Relaxed surfaces of Tb2PbO (P4/nmm)

Miller indices refer to the conventional cell with roughly a = 4.5 Å, c = 8.9 Å. A slab's termination, or an adsorbate's site, needn't be the most stable one. Unless it was free, the lattice is the bulk crystal's, which may come from another functional.

A (001) slab (2 O, 2 Pb and 4 Tb atoms), relaxed in RPBE:
8
Lattice="4.5973 0 0 0 4.5973 0 0 0 21.3047" pbc="T T F"
Tb 1.149 1.149 7.779
Pb 3.448 3.448 7.806
O 1.149 1.149 9.998
Tb 3.448 1.149 10.652
Tb 1.149 3.448 10.652
O 3.448 3.448 11.306
Pb 1.149 1.149 13.499
Tb 3.448 3.448 13.526

A (001) slab with N added as an adsorbate (1 N, 4 O, 4 Pb and 8 Tb atoms), relaxed in RPBE with the first 10 atoms held:
17
Lattice="4.5973 4.5973 0 -4.5973 4.5973 0 0 0 21.3047" pbc="T T F"
Tb 1.149 1.149 6.529
Tb 1.149 5.747 6.529
Pb -1.149 3.448 6.556
Pb 3.448 3.448 6.556
O 1.149 1.149 8.748
O 1.149 5.747 8.748
Tb -1.149 1.149 9.402
Tb -3.448 3.448 9.402
Tb 1.149 3.448 9.402
Tb -1.149 5.747 9.402
O -1.149 3.464 10.026
O -1.149 8.029 10.026
N -1.14 1.149 11.738
Tb -1.149 3.267 12.272
Tb 3.449 3.629 12.272
Pb -3.195 5.747 12.422
Pb 0.902 5.747 12.413

A (001) slab with N added as an adsorbate (1 N, 4 O, 4 Pb and 8 Tb atoms), relaxed in RPBE with the first 10 atoms held:
17
Lattice="4.5973 4.5973 0 -4.5973 4.5973 0 0 0 21.3047" pbc="T T F"
Tb 1.149 1.149 6.529
Tb 1.149 5.747 6.529
Pb -1.149 3.448 6.556
Pb 3.448 3.448 6.556
O 1.149 1.149 8.748
O 1.149 5.747 8.748
Tb -1.149 1.149 9.402
Tb -3.448 3.448 9.402
Tb 1.149 3.448 9.402
Tb -1.149 5.747 9.402
O -1.144 3.473 10.023
O -1.144 8.021 10.023
N 2.706 5.747 11.538
Tb -1.279 3.125 12.268
Tb 3.319 3.771 12.268
Pb -3.227 5.747 12.317
Pb 0.61 5.747 12.763
